Relaxed structures: Pnma NiGe(001) on I-42d SiO2(110)

4 cells of NiGe(001) on 3 of SiO2(110), with [010] along [1-10]; the film is strained by +3.0% and +0.9% in the plane and −2.3% along its normal. The learned potential PET-MAD placed the film on the substrate, for up to three pairs of terminations. DFT then relaxed up to 6 Å on each side of the interface, with the rest of the substrate held and the rest of the film rigid, and the same atoms of each slab alone.

The strained slab of Pnma NiGe(001) alone (32 Ge and 32 Ni atoms), relaxed in r2SCAN+rVV10:
64
Lattice="4.7502 5.0174 0 -10.3247 5.0174 0 0 0 24" pbc="T T F"
Ge -0.404 6.731 6.91
Ge -6.753 7.981 6.971
Ge -2.357 3.814 7.099
Ge -8.615 4.984 7.157
Ni -4.667 3.88 7.646
Ni -2.543 6.116 7.643
Ni 1.411 2.257 7.709
Ni 4.154 5.16 7.712
Ni -3.13 1.769 8.127
Ni -0.356 4.705 8.119
Ni -6.723 5.915 8.16
Ni -4.689 8.066 8.162
Ge -0.743 2.293 8.486
Ge -6.887 3.347 8.519
Ge 1.96 4.487 8.644
Ge -4.481 5.831 8.812
Ge -4.134 3.071 9.804
Ge -1.707 5.633 9.802
Ge -8.064 6.86 9.84
Ge -5.708 9.35 9.843
Ni -1.766 3.258 10.33
Ni -8.072 4.473 10.28
Ni 0.653 5.726 10.34
Ni -5.735 7.016 10.375
Ni 0.24 1.361 10.974
Ni 2.591 3.886 11.002
Ni -3.732 5.121 10.99
Ni -1.378 7.648 11.005
Ge -2.147 1.259 11.568
Ge 0.208 3.751 11.57
Ge -6.141 5.006 11.58
Ge -3.749 7.533 11.58
Ge -2.499 3.951 12.58
Ge -8.849 5.206 12.58
Ge -0.124 6.46 12.58
Ge -6.474 7.715 12.58
Ni 1.464 2.581 13.164
Ni -4.886 3.835 13.164
Ni 3.839 5.089 13.164
Ni -2.511 6.344 13.164
Ni -2.924 1.976 13.836
Ni -0.549 4.485 13.836
Ni -6.899 5.74 13.836
Ni -4.524 8.248 13.836
Ge -0.545 2.102 14.332
Ge -6.895 3.357 14.332
Ge 1.83 4.611 14.332
Ge -4.52 5.865 14.332
Ge -4.146 3.132 15.489
Ge -1.771 5.641 15.489
Ge -8.121 6.895 15.489
Ge -5.746 9.404 15.489
Ni -1.78 3.273 15.937
Ni -8.13 4.527 15.937
Ni 0.595 5.781 15.937
Ni -5.754 7.036 15.937
Ni 0.134 1.459 16.524
Ni 2.509 3.968 16.524
Ni -3.841 5.222 16.524
Ni -1.466 7.731 16.524
Ge -2.152 1.245 17.021
Ge 0.223 3.753 17.021
Ge -6.127 5.008 17.021
Ge -3.752 7.517 17.021
